Relaxed point defects in Bi2W3Te2O16 (C2/c)

Each is one defect in a periodic cell, named by the atoms that it adds and removes. Nearby atoms may have rearranged, and its site needn't be the most stable one. Unless it was free, the lattice is the bulk crystal's, which may come from another functional.

Bi in place of one Te atom (Bi9O64Te7W12, charge -1), loosely relaxed in r2SCAN:
92
Lattice="-10.7284 2.7849 0.0212 0 -11.1396 0 3.4697 -2.7849 10.7069" pbc="T T T"
O -4.265 -4.949 0.086
O -4.26 0.637 0.135
O -6.711 -0.744 0.343
W -2.999 -6.382 0.378
O -6.728 -6.306 0.374
W -3.019 -0.834 0.368
O -8.703 -8.093 1.082
O -8.717 -2.438 1.101
O -1.902 -10.28 1.343
O -1.823 -7.488 1.317
O -1.913 -4.718 1.317
O -1.81 -1.925 1.303
Bi -5.875 -4.573 1.671
Te -9.815 -4.463 1.677
Bi -5.86 0.962 1.726
Te -9.781 1.126 1.651
O -4.072 -6.185 2.207
O -4.045 -0.624 2.242
O -8.168 -4.995 2.372
O -8.164 0.533 2.38
O 0.104 -8.805 2.568
W -1.778 -3.55 2.648
O 0.11 -3.241 2.553
W -1.803 -9.126 2.674
O -3.719 -8.813 2.792
O -3.712 -3.258 2.771
O -6.171 -7.77 3.027
O -6.17 -2.195 3.001
O 0.473 -11.76 3.127
O 0.455 -6.174 3.128
Bi -8.468 -7.358 3.678
Te -4.509 -7.247 3.695
Bi -8.467 -1.776 3.672
Te -4.497 -1.727 3.692
O -1.704 -10.265 4.034
O -1.811 -7.469 4.013
O -1.696 -4.698 4
O -1.793 -1.912 4.004
O -5.596 -5.205 4.319
O -5.589 0.366 4.362
O -7.616 -9.059 5.047
W -0.624 -6.37 4.959
O -7.606 -3.486 5.042
W -0.604 -0.837 4.962
O 0.622 -10.508 5.248
O 0.627 -4.927 5.246
O -7.872 -6.196 5.456
O -7.867 -0.64 5.482
O 0.376 -7.65 5.615
O 0.405 -2.111 5.626
W -6.63 -4.773 5.741
W -6.624 -10.323 5.766
O -1.602 -11.572 6.403
O -1.632 -5.952 6.403
O -5.457 -9.219 6.73
O -5.557 -6.41 6.722
O -5.465 -3.656 6.718
O -5.563 -0.856 6.739
Bi -2.784 -9.492 6.83
Te -2.755 -3.875 7.038
Bi 1.147 -9.346 7.092
Bi 1.208 -3.777 7.063
O -7.736 -4.938 7.567
O -7.739 0.632 7.578
O -1.082 -3.37 7.694
O -0.99 -8.803 7.751
O -3.534 -2.316 7.942
O -3.58 -7.804 8.023
W -5.418 -7.543 8.082
W -5.459 -2.03 8.061
O -7.365 -7.885 8.162
O -7.38 -2.318 8.162
O 0.895 -11.663 8.327
O 0.887 -6.152 8.337
O -3.205 -4.949 8.51
O -3.192 -10.543 8.621
Bi -1.422 -6.734 8.893
Te 2.549 -12.19 9.021
Bi -1.45 -12.101 9.049
Te 2.546 -6.666 9.029
O -5.434 -6.387 9.428
O -5.438 -3.646 9.429
O -5.347 -0.883 9.407
O -5.448 -9.215 9.454
O 1.47 -8.72 9.642
O 1.429 -3.15 9.626
W -4.239 -10.336 10.317
W -4.255 -4.781 10.348
O -0.531 -10.44 10.406
O -0.548 -4.879 10.417
O -3.052 -6.257 10.588
O -2.999 -11.828 10.674

Bi in place of one Te atom (Bi9O64Te7W12, charge +1), loosely relaxed in r2SCAN:
92
Lattice="-10.7284 2.7849 0.0212 0 -11.1396 0 3.4697 -2.7849 10.7069" pbc="T T T"
O -4.218 -4.874 0.146
O -4.207 0.69 0.166
O -6.728 -6.248 0.314
O -6.736 -0.672 0.348
W -2.968 -6.345 0.383
W -2.978 -0.778 0.405
O -8.698 -8.044 1.064
O -8.702 -2.427 1.101
O -1.847 -7.512 1.3
O -1.833 -1.934 1.296
O -1.9 -10.31 1.424
O -1.863 -4.733 1.354
Te -9.742 1.152 1.63
Bi -5.846 -4.595 1.726
Te -9.826 -4.486 1.721
Bi -5.851 1.028 1.767
O -4.073 -6.209 2.2
O -4.058 -0.654 2.219
O -8.169 -5.037 2.377
O -8.125 0.613 2.388
O 0.155 -3.226 2.542
O 0.108 -8.825 2.598
W -1.799 -9.133 2.744
W -1.719 -3.557 2.678
O -3.701 -8.824 2.848
O -3.677 -3.298 2.791
O -6.148 -7.804 3.042
O -6.155 -2.267 3.008
O 0.477 -11.726 3.089
O 0.507 -6.225 3.217
Bi -8.463 -7.35 3.598
Te -4.494 -7.243 3.719
Bi -8.487 -1.829 3.684
Te -4.479 -1.778 3.667
O -1.774 -7.448 4.021
O -1.627 -4.687 4.029
O -1.75 -1.902 4.006
O -1.715 -10.252 4.12
O -5.617 -5.234 4.312
O -5.609 0.409 4.402
W -0.627 -6.391 5.045
O -7.618 -3.531 5.037
W -0.508 -0.866 4.955
O -7.675 -9.071 5.061
O 0.7 -10.528 5.222
O 0.685 -4.985 5.297
O -7.859 -6.252 5.491
O -7.834 -0.699 5.509
O 0.497 -2.16 5.56
W -6.721 -10.351 5.76
O 0.268 -7.688 5.824
W -6.593 -4.759 5.754
O -1.611 -5.801 6.443
O -1.444 -11.627 6.452
Bi -3.442 -10.327 6.477
O -5.442 -9.238 6.729
O -5.555 -6.43 6.731
O -5.444 -3.652 6.681
O -2.792 -8.279 6.81
O -5.468 -0.816 6.777
Bi 1.42 -9.434 7.037
Te -2.684 -3.877 7.023
Bi 1.211 -3.827 7.11
O -7.723 -4.954 7.573
O -7.705 0.615 7.609
O -1.03 -3.335 7.703
O -3.514 -2.316 7.943
O -3.49 -7.813 7.989
O -7.385 -7.875 8.114
W -5.439 -7.588 8.068
O -7.323 -2.338 8.146
W -5.422 -2.038 8.097
O 0.921 -11.73 8.36
O 0.947 -6.055 8.373
O -3.119 -4.912 8.542
O -3.224 -10.549 8.58
Te 2.561 -12.248 9.07
Bi -1.39 -12.1 9.078
Te 2.575 -6.667 9.051
Bi -1.376 -6.458 9.086
O -5.464 -9.226 9.408
O -5.282 -6.467 9.426
O -5.419 -3.684 9.391
O -5.332 -0.914 9.451
O 1.498 -8.645 9.646
O 1.515 -3.08 9.686
W -4.213 -10.316 10.302
O -0.525 -10.336 10.311
O -0.535 -4.793 10.352
W -4.234 -4.746 10.376
O -2.954 -6.17 10.649
O -2.96 -11.759 10.701

Bi in place of one Te atom (Bi9O64Te7W12, charge +3), loosely relaxed in r2SCAN:
92
Lattice="-10.7284 2.7849 0.0212 0 -11.1396 0 3.4697 -2.7849 10.7069" pbc="T T T"
O -4.225 -4.857 0.145
O -4.201 0.71 0.1
O -6.729 -6.204 0.284
O -6.731 -0.645 0.339
W -2.968 -6.316 0.362
W -2.937 -0.761 0.412
O -8.717 -7.927 1.106
O -8.706 -2.407 1.077
O -1.869 -7.488 1.297
O -1.872 -4.716 1.349
O -1.811 -1.917 1.298
O -1.917 -10.29 1.39
Bi -5.866 -4.604 1.719
Te -9.857 -4.501 1.729
Bi -5.871 1.048 1.669
Te -9.792 1.065 1.69
O -4.098 -6.208 2.166
O -4.088 -0.628 2.165
O -8.199 -5.063 2.388
O -8.131 0.622 2.404
O 0.066 -8.832 2.598
O 0.156 -3.271 2.566
W -1.843 -9.122 2.726
W -1.754 -3.577 2.702
O -3.739 -8.812 2.811
O -3.701 -3.301 2.757
O -6.21 -7.757 3.009
O -6.179 -2.251 2.978
O 0.446 -11.749 3.11
O 0.494 -6.242 3.231
Bi -8.49 -7.314 3.618
Te -4.501 -1.774 3.607
Te -4.548 -7.228 3.686
Bi -8.495 -1.857 3.694
O -1.794 -7.486 4.044
O -1.648 -4.721 4.03
O -1.766 -1.93 3.969
O -1.802 -10.276 4.088
O -5.61 -5.235 4.307
O -5.555 0.501 4.444
W -0.538 -0.88 4.942
O -7.708 -9.04 5.099
W -0.64 -6.423 5.052
O -7.59 -3.518 5.058
O 0.618 -10.532 5.256
O 0.667 -5.005 5.32
O -7.852 -6.243 5.501
O -7.804 -0.675 5.487
O 0.462 -2.156 5.58
W -6.755 -10.317 5.776
O 0.256 -7.718 5.848
W -6.564 -4.75 5.763
Bi -3.609 -10.523 6.118
O -1.62 -11.71 6.382
O -1.657 -5.876 6.432
O -5.385 -9.213 6.711
O -5.51 -6.459 6.722
O -5.399 -3.642 6.673
O -5.28 -0.814 6.7
Bi 1.415 -9.397 7.028
Te -2.675 -3.86 7.034
Bi 1.206 -3.857 7.113
O -7.69 -4.943 7.575
O -7.619 0.61 7.627
O -0.997 -3.371 7.733
O -2.692 -8.971 7.775
O -3.463 -2.301 7.965
O -7.378 -7.876 8.142
W -5.499 -7.596 8.083
O -7.253 -2.305 8.131
W -5.388 -2.034 8.112
O -3.441 -7.846 8.191
O 0.951 -11.808 8.344
O -3.171 -10.277 8.384
O 0.994 -6.014 8.36
O -3.125 -4.917 8.529
Bi -1.264 -12.134 9.012
Te 2.574 -12.316 9.111
Te 2.597 -6.671 9.059
Bi -1.334 -6.405 9.108
O -5.468 -9.209 9.404
O -5.29 -6.411 9.38
O -5.372 -3.602 9.377
O -5.271 -0.799 9.371
O 1.518 -8.561 9.634
O 1.565 -3.071 9.676
O -0.479 -10.304 10.231
W -4.27 -10.282 10.382
O -0.496 -4.77 10.36
W -4.217 -4.737 10.374
O -2.974 -11.679 10.556
O -2.938 -6.127 10.657

Bi in place of one Te atom (Bi9O64Te7W12, atomic moments summing to 0.9 μB), loosely relaxed in r2SCAN:
92
Lattice="-10.7284 2.7849 0.0212 0 -11.1396 0 3.4697 -2.7849 10.7069" pbc="T T T"
O -4.27 -4.944 0.089
O -4.268 0.638 0.138
O -6.71 -0.745 0.345
W -3.001 -6.387 0.378
O -6.724 -6.301 0.368
W -3.028 -0.83 0.361
O -8.702 -8.078 1.083
O -8.688 -2.465 1.106
O -1.832 -7.49 1.318
O -1.916 -4.727 1.31
O -1.825 -1.93 1.293
O -1.909 -10.287 1.354
Te -9.787 1.128 1.649
Bi -5.877 -4.572 1.685
Te -9.812 -4.475 1.683
Bi -5.865 0.966 1.728
O -4.086 -6.189 2.203
O -4.057 -0.637 2.23
O -8.167 -5.028 2.379
O -8.167 0.535 2.371
O 0.108 -3.24 2.542
O 0.103 -8.813 2.572
W -1.778 -3.559 2.641
W -1.801 -9.134 2.681
O -3.716 -8.82 2.8
O -3.71 -3.269 2.78
O -6.174 -7.796 3.018
O -6.17 -2.223 3.013
O 0.484 -11.753 3.132
O 0.467 -6.185 3.136
Bi -8.467 -7.365 3.665
Te -4.514 -7.263 3.689
Bi -8.469 -1.773 3.673
Te -4.497 -1.733 3.691
O -1.697 -10.271 4.043
O -1.804 -7.471 4.029
O -1.687 -4.706 3.994
O -1.782 -1.917 4.006
O -5.656 -5.226 4.313
O -5.595 0.361 4.354
O -7.612 -9.057 5.045
W -0.617 -6.369 4.967
W -0.6 -0.843 4.961
O -7.634 -3.497 5.056
O 0.631 -4.923 5.244
O 0.638 -10.499 5.255
O -7.915 -6.219 5.491
O -7.863 -0.641 5.486
O 0.388 -7.649 5.625
O 0.419 -2.106 5.623
W -6.622 -10.323 5.759
W -6.645 -4.77 5.753
O -1.578 -11.566 6.414
O -1.607 -5.934 6.424
O -5.44 -9.223 6.722
O -5.576 -6.41 6.719
O -5.49 -3.671 6.723
O -5.57 -0.863 6.744
Bi -2.789 -9.498 6.812
Te -2.738 -3.868 7.034
Bi 1.169 -9.34 7.069
Bi 1.219 -3.774 7.059
O -7.795 -4.952 7.579
O -7.744 0.647 7.578
O -1.079 -3.33 7.689
O -0.95 -8.774 7.756
O -3.546 -2.325 7.94
O -3.555 -7.794 7.996
O -7.362 -7.866 8.149
W -5.401 -7.548 8.073
W -5.467 -2.028 8.07
O -7.386 -2.331 8.177
O 0.904 -11.59 8.303
O 0.867 -6.131 8.344
O -3.168 -4.95 8.513
O -3.17 -10.534 8.615
Bi -1.433 -6.697 8.929
Te 2.549 -12.165 9.011
Bi -1.454 -12.113 9.052
Te 2.514 -6.662 9.051
O -5.439 -9.213 9.438
O -5.403 -6.394 9.417
O -5.433 -3.659 9.431
O -5.347 -0.878 9.408
O 1.456 -8.722 9.624
O 1.412 -3.117 9.621
W -4.236 -10.331 10.319
W -4.251 -4.78 10.349
O -0.535 -10.44 10.405
O -0.552 -4.877 10.392
O -3.023 -6.26 10.581
O -3.003 -11.826 10.666

Bi in place of one Te atom (Bi9O64Te7W12, charge +2, atomic moments summing to 0.8 μB), loosely relaxed in r2SCAN:
92
Lattice="-10.7284 2.7849 0.0212 0 -11.1396 0 3.4697 -2.7849 10.7069" pbc="T T T"
O -6.416 -8.957 0.022
O -4.213 -4.852 0.14
O -4.195 0.7 0.18
O -6.691 -6.234 0.299
O -6.748 -0.667 0.331
W -2.967 -6.336 0.364
W -2.96 -0.748 0.452
O -8.704 -7.994 1.043
O -8.703 -2.435 1.087
O -1.852 -7.498 1.273
O -1.866 -4.725 1.345
O -1.808 -1.92 1.306
O -1.876 -10.293 1.392
Te -9.756 1.129 1.641
Bi -5.847 -4.599 1.717
Te -9.824 -4.488 1.703
Bi -5.867 1.025 1.787
O -4.09 -6.216 2.171
O -4.017 -0.641 2.235
O -8.17 -5.049 2.361
O -8.125 0.632 2.396
O 0.162 -3.236 2.542
O 0.103 -8.819 2.595
W -1.802 -9.131 2.739
W -1.722 -3.565 2.678
O -3.704 -8.827 2.818
O -3.676 -3.305 2.787
O -6.166 -7.827 3.022
O -6.144 -2.222 2.997
O 0.466 -11.733 3.091
O 0.513 -6.226 3.202
Bi -8.482 -7.344 3.589
Te -4.513 -7.253 3.689
Bi -8.48 -1.839 3.674
Te -4.463 -1.782 3.662
O -1.779 -7.466 4.009
O -1.617 -4.707 4.018
O -1.754 -1.916 4.001
O -1.733 -10.272 4.091
O -5.626 -5.267 4.296
O -5.593 0.455 4.442
W -0.628 -6.401 5.023
O -7.605 -3.535 5.017
W -0.523 -0.868 4.951
O -7.685 -9.05 5.094
O 0.667 -10.524 5.212
O 0.682 -4.998 5.299
O -7.874 -6.25 5.488
O -7.824 -0.685 5.498
O 0.482 -2.158 5.565
W -6.589 -4.766 5.743
W -6.745 -10.338 5.781
O 0.269 -7.702 5.811
O -1.495 -11.638 6.438
O -1.646 -5.858 6.404
Bi -3.544 -10.464 6.493
O -5.408 -9.205 6.743
O -5.549 -6.461 6.725
O -5.439 -3.659 6.66
O -5.398 -0.795 6.775
Bi 1.378 -9.394 6.99
Te -2.71 -3.886 7.008
Bi 1.186 -3.834 7.092
O -2.626 -8.391 7.195
O -7.736 -4.949 7.555
O -7.677 0.619 7.637
O -1.031 -3.405 7.688
O -3.504 -2.32 7.924
O -3.409 -7.673 8.011
W -5.601 -7.606 8.087
O -7.303 -2.33 8.131
W -5.426 -2.049 8.123
O -7.438 -7.853 8.156
O 0.888 -11.819 8.383
O 0.966 -6.03 8.375
O -3.141 -4.918 8.527
O -3.22 -10.588 8.572
Te 2.488 -12.361 9.142
Bi -1.401 -12.109 9.076
Te 2.584 -6.679 9.05
Bi -1.325 -6.394 9.111
O -5.391 -9.184 9.375
O -5.313 -6.445 9.396
O -5.41 -3.664 9.367
O -5.323 -0.906 9.451
O 1.495 -8.582 9.625
O 1.548 -3.043 9.69
O -0.509 -10.308 10.25
W -4.187 -10.309 10.313
W -4.23 -4.755 10.364
O -0.501 -4.756 10.378
O -2.945 -6.152 10.646

Bi in place of one Te atom (Bi9O64Te7W12, charge +3), loosely relaxed in HSE06:
92
Lattice="-10.7284 2.7849 0.0212 0 -11.1396 0 3.4697 -2.7849 10.7069" pbc="T T T"
O -4.24 -4.852 0.149
O -4.214 0.718 0.079
O -6.738 -6.218 0.307
O -6.72 -0.659 0.325
W -2.967 -6.298 0.363
W -2.939 -0.755 0.405
O -8.712 -7.947 1.098
O -8.691 -2.41 1.064
O -1.878 -7.464 1.288
O -1.817 -1.897 1.286
O -1.946 -10.27 1.385
O -1.896 -4.698 1.361
Bi -5.891 1.031 1.622
Bi -5.874 -4.617 1.708
Te -9.798 1.07 1.696
Te -9.861 -4.499 1.752
O -4.1 -0.625 2.137
O -4.107 -6.204 2.159
O -8.209 -5.064 2.388
O -8.132 0.624 2.361
O 0.143 -3.262 2.54
O 0.049 -8.822 2.575
W -1.849 -9.114 2.719
W -1.75 -3.565 2.707
O -3.729 -8.792 2.819
O -3.685 -3.28 2.772
O -6.202 -7.743 3.03
O -6.165 -2.244 3.002
O 0.466 -11.762 3.125
O 0.501 -6.244 3.25
Bi -8.459 -7.332 3.626
Te -4.488 -1.753 3.585
Te -4.538 -7.22 3.68
Bi -8.467 -1.889 3.733
O -1.785 -7.467 4.031
O -1.632 -4.705 4.025
O -1.752 -1.913 3.956
O -1.782 -10.263 4.061
O -5.594 -5.247 4.335
O -5.554 0.478 4.485
W -0.536 -0.872 4.94
W -0.645 -6.424 5.048
O -7.688 -9.037 5.103
O -7.571 -3.528 5.062
O 0.633 -10.536 5.247
O 0.671 -5.015 5.33
O -7.86 -6.236 5.487
O -7.823 -0.662 5.485
O 0.433 -2.147 5.603
W -6.764 -10.319 5.791
O 0.239 -7.717 5.847
W -6.555 -4.761 5.77
Bi -3.646 -10.544 6.135
O -1.623 -11.682 6.354
O -1.67 -5.877 6.41
O -5.391 -9.234 6.733
O -5.533 -6.48 6.737
O -5.398 -3.673 6.684
O -5.274 -0.846 6.714
Bi 1.402 -9.378 6.978
Te -2.689 -3.882 7.044
Bi 1.165 -3.855 7.105
O -7.704 -4.943 7.558
O -7.62 0.61 7.626
O -1.005 -3.402 7.701
O -2.722 -8.966 7.773
O -3.472 -2.335 7.957
W -5.495 -7.611 8.091
O -7.23 -2.326 8.144
W -5.376 -2.055 8.131
O -7.362 -7.897 8.169
O -3.451 -7.877 8.211
O 0.964 -11.799 8.377
O -3.182 -10.238 8.362
O 1.001 -6.001 8.359
O -3.122 -4.932 8.539
Bi -1.225 -12.087 9.019
Te 2.597 -6.668 9.036
Te 2.594 -12.317 9.106
Bi -1.341 -6.399 9.126
O -5.47 -9.224 9.426
O -5.277 -6.432 9.378
O -5.358 -3.623 9.377
O -5.257 -0.822 9.378
O 1.505 -8.526 9.65
O 1.558 -3.041 9.686
O -0.472 -10.279 10.222
O -0.484 -4.753 10.34
W -4.272 -10.286 10.389
W -4.21 -4.747 10.377
O -2.969 -11.67 10.54
O -2.931 -6.136 10.661

Bi in place of one Te atom (Bi9O64Te7W12, charge +2, atomic moments summing to 0.8 μB), loosely relaxed in HSE06:
92
Lattice="-10.7284 2.7849 0.0212 0 -11.1396 0 3.4697 -2.7849 10.7069" pbc="T T T"
O -6.407 -8.951 0.015
O -4.224 -4.842 0.145
O -4.209 0.705 0.177
O -6.698 -6.251 0.303
O -6.749 -0.684 0.333
W -2.972 -6.32 0.361
W -2.965 -0.736 0.452
O -8.702 -8.007 1.031
O -8.696 -2.448 1.071
O -1.866 -7.476 1.265
O -1.825 -1.899 1.307
O -1.895 -10.271 1.385
O -1.888 -4.705 1.355
Te -9.766 1.136 1.644
Bi -5.864 -4.615 1.698
Te -9.826 -4.482 1.72
Bi -5.896 1.012 1.75
O -4.099 -6.217 2.158
O -4.03 -0.642 2.215
O -8.177 -5.046 2.352
O -8.132 0.635 2.358
O 0.148 -3.219 2.511
O 0.089 -8.806 2.571
W -1.801 -9.119 2.731
W -1.72 -3.553 2.681
O -3.688 -8.812 2.83
O -3.657 -3.285 2.813
O -6.153 -7.824 3.038
O -6.127 -2.225 3.026
O 0.483 -11.738 3.099
O 0.524 -6.231 3.221
Bi -8.449 -7.368 3.606
Te -4.501 -7.248 3.676
Bi -8.448 -1.88 3.714
Te -4.45 -1.765 3.655
O -1.766 -7.449 3.997
O -1.593 -4.69 4.012
O -1.742 -1.899 3.999
O -1.708 -10.261 4.063
O -5.607 -5.274 4.323
O -5.595 0.429 4.476
W -0.519 -0.858 4.949
W -0.63 -6.399 5.021
O -7.582 -3.548 5.025
O -7.666 -9.06 5.094
O 0.69 -10.525 5.202
O 0.692 -5.008 5.307
O -7.875 -6.249 5.478
O -7.845 -0.68 5.499
O 0.468 -2.145 5.579
W -6.746 -10.35 5.793
O 0.254 -7.698 5.812
W -6.573 -4.78 5.752
O -1.479 -11.604 6.415
O -1.656 -5.852 6.379
Bi -3.563 -10.473 6.513
O -5.564 -6.484 6.73
O -5.433 -3.684 6.674
O -5.429 -9.22 6.763
O -5.407 -0.816 6.791
Bi 1.363 -9.371 6.961
Te -2.724 -3.902 7.021
Bi 1.151 -3.819 7.075
O -2.668 -8.385 7.152
O -7.742 -4.95 7.539
O -7.692 0.625 7.633
O -1.042 -3.417 7.656
O -3.514 -2.34 7.914
O -3.408 -7.708 7.982
W -5.61 -7.622 8.09
O -7.281 -2.349 8.146
W -5.419 -2.064 8.135
O -7.432 -7.858 8.183
O 0.888 -11.807 8.409
O 0.973 -6.022 8.383
O -3.132 -4.923 8.541
O -3.238 -10.593 8.571
Te 2.583 -6.684 9.029
Te 2.483 -12.369 9.139
Bi -1.375 -12.08 9.101
Bi -1.31 -6.375 9.132
O -5.386 -9.195 9.386
O -5.294 -6.47 9.389
O -5.397 -3.68 9.371
O -5.308 -0.925 9.456
O 1.487 -8.558 9.642
O 1.543 -3.025 9.701
O -0.513 -10.284 10.244
W -4.195 -10.314 10.316
W -4.227 -4.765 10.366
O -0.494 -4.736 10.368
O -2.935 -6.156 10.652

Bi in place of one Te atom (Bi9O64Te7W12, charge +1), loosely relaxed in HSE06:
92
Lattice="-10.7284 2.7849 0.0212 0 -11.1396 0 3.4697 -2.7849 10.7069" pbc="T T T"
O -4.234 -4.873 0.142
O -4.224 0.691 0.166
O -6.733 -6.26 0.321
O -6.739 -0.685 0.348
W -2.97 -6.336 0.384
W -2.977 -0.769 0.405
O -8.695 -8.062 1.046
O -8.697 -2.446 1.083
O -1.858 -7.492 1.301
O -1.839 -1.917 1.297
O -1.922 -10.293 1.424
O -1.884 -4.717 1.357
Te -9.75 1.156 1.633
Bi -5.87 -4.619 1.702
Te -9.835 -4.481 1.736
Bi -5.879 1.003 1.741
O -4.086 -6.212 2.185
O -4.067 -0.658 2.204
O -8.176 -5.031 2.359
O -8.131 0.618 2.357
O 0.142 -3.209 2.514
O 0.094 -8.811 2.579
W -1.803 -9.126 2.739
W -1.718 -3.548 2.675
O -3.66 -3.286 2.811
O -3.69 -8.81 2.868
O -6.14 -2.263 3.033
O 0.492 -11.731 3.101
O -6.14 -7.798 3.067
O 0.518 -6.23 3.236
Bi -8.434 -7.377 3.617
Te -4.483 -7.236 3.706
Bi -8.46 -1.859 3.717
Te -4.463 -1.768 3.654
O -1.764 -7.432 4.017
O -1.602 -4.674 4.021
O -1.737 -1.886 4.003
O -1.695 -10.24 4.104
O -5.609 -5.249 4.335
O -5.604 0.387 4.431
W -0.506 -0.855 4.949
W -0.626 -6.392 5.042
O -7.606 -3.539 5.038
O -7.656 -9.073 5.064
O 0.722 -10.527 5.214
O 0.697 -4.995 5.309
O -7.867 -6.248 5.48
O -7.854 -0.693 5.506
O 0.48 -2.149 5.576
W -6.721 -10.36 5.766
O 0.253 -7.686 5.833
W -6.586 -4.765 5.758
O -1.436 -11.584 6.432
O -1.617 -5.793 6.419
Bi -3.449 -10.323 6.509
O -5.449 -9.256 6.747
O -5.574 -6.448 6.738
O -5.445 -3.674 6.688
O -2.822 -8.293 6.807
O -5.488 -0.841 6.779
Bi 1.411 -9.414 6.996
Te -2.698 -3.892 7.028
Bi 1.178 -3.808 7.091
O -7.734 -4.954 7.554
O -7.713 0.621 7.598
O -1.04 -3.347 7.666
O -3.523 -2.334 7.922
O -3.507 -7.83 7.984
O -7.375 -7.887 8.129
W -5.446 -7.595 8.074
W -5.418 -2.048 8.099
O -7.306 -2.355 8.166
O 0.926 -11.719 8.378
O 0.953 -6.062 8.391
O -3.223 -10.557 8.588
O -3.112 -4.915 8.552
Te 2.58 -6.673 9.037
Te 2.567 -12.241 9.055
Bi -1.369 -12.072 9.103
Bi -1.358 -6.435 9.112
O -5.453 -9.236 9.413
O -5.272 -6.48 9.42
O -5.407 -3.7 9.386
O -5.307 -0.929 9.445
O 1.487 -8.624 9.659
O 1.508 -3.056 9.703
W -4.216 -10.319 10.301
O -0.521 -10.317 10.301
O -0.527 -4.777 10.348
W -4.234 -4.752 10.376
O -2.942 -11.755 10.704
O -2.946 -6.173 10.653

Bi in place of one Te atom (Bi9O64Te7W12, atomic moments summing to 0.8 μB), loosely relaxed in HSE06:
92
Lattice="-10.7284 2.7849 0.0212 0 -11.1396 0 3.4697 -2.7849 10.7069" pbc="T T T"
O -4.281 -4.927 0.088
O -4.276 0.643 0.127
W -2.999 -6.359 0.366
O -6.725 -6.287 0.357
W -3.012 -0.803 0.381
O -6.735 -0.728 0.354
O -8.71 -8.045 1.023
O -8.726 -2.443 1.082
O -1.858 -7.472 1.322
O -1.951 -4.702 1.334
O -1.844 -1.913 1.307
O -1.952 -10.272 1.362
Bi -5.905 -4.608 1.67
Te -9.849 -4.472 1.724
Bi -5.906 0.948 1.694
Te -9.824 1.103 1.67
O -4.105 -6.194 2.179
O -4.086 -0.637 2.213
O -8.189 -5.016 2.352
O -8.181 0.579 2.357
O 0.073 -8.812 2.548
O 0.091 -3.238 2.52
W -1.827 -9.118 2.683
W -1.797 -3.553 2.668
O -3.719 -8.797 2.825
O -3.708 -3.255 2.813
O 0.454 -11.762 3.128
O -6.176 -7.766 3.056
O -6.171 -2.211 3.053
O 0.479 -6.234 3.22
Bi -8.45 -7.4 3.673
Te -4.514 -7.231 3.682
Bi -8.444 -1.841 3.736
Te -4.496 -1.713 3.684
O -1.699 -10.251 4.035
O -1.803 -7.466 4.036
O -1.655 -4.695 4.001
O -1.785 -1.903 3.993
O -5.604 -5.226 4.329
O -5.61 0.347 4.359
W -0.642 -6.4 5.021
W -0.602 -0.834 4.954
O -7.611 -9.068 5.066
O -7.6 -3.513 5.055
O 0.659 -10.537 5.249
O 0.652 -4.987 5.307
O -7.884 -6.214 5.445
O -7.883 -0.652 5.487
O 0.38 -2.115 5.629
W -6.635 -10.347 5.757
O 0.253 -7.697 5.794
W -6.602 -4.777 5.753
O -1.63 -11.561 6.364
O -1.686 -5.891 6.391
O -5.426 -9.256 6.701
O -5.583 -6.425 6.711
O -5.45 -3.677 6.706
O -5.541 -0.88 6.705
Bi -2.962 -9.589 6.756
Te -2.751 -3.889 7.034
Bi 1.355 -9.447 7.06
Bi 1.181 -3.767 7.058
O -7.729 -4.936 7.553
O -7.693 0.615 7.575
O -1.007 -8.893 7.657
O -1.081 -3.393 7.67
O -3.573 -7.816 7.926
O -3.532 -2.331 7.927
O -7.341 -7.901 8.142
W -5.379 -7.546 8.073
W -5.432 -2.019 8.05
O -7.331 -2.328 8.167
O 0.949 -11.693 8.337
O 0.929 -6.083 8.376
O -3.178 -4.925 8.538
O -3.124 -10.511 8.599
Te 2.603 -12.212 9.009
Te 2.572 -6.652 9.015
Bi -1.387 -6.495 9.05
Bi -1.419 -12.082 9.057
O -5.413 -9.206 9.401
O -5.372 -6.391 9.405
O -5.426 -3.643 9.421
O -5.305 -0.858 9.363
O 1.478 -8.683 9.658
O 1.447 -3.127 9.671
O -0.521 -10.397 10.348
W -4.232 -10.319 10.315
W -4.279 -4.76 10.36
O -0.557 -4.845 10.399
O -3.012 -6.215 10.611
O -2.982 -11.797 10.653
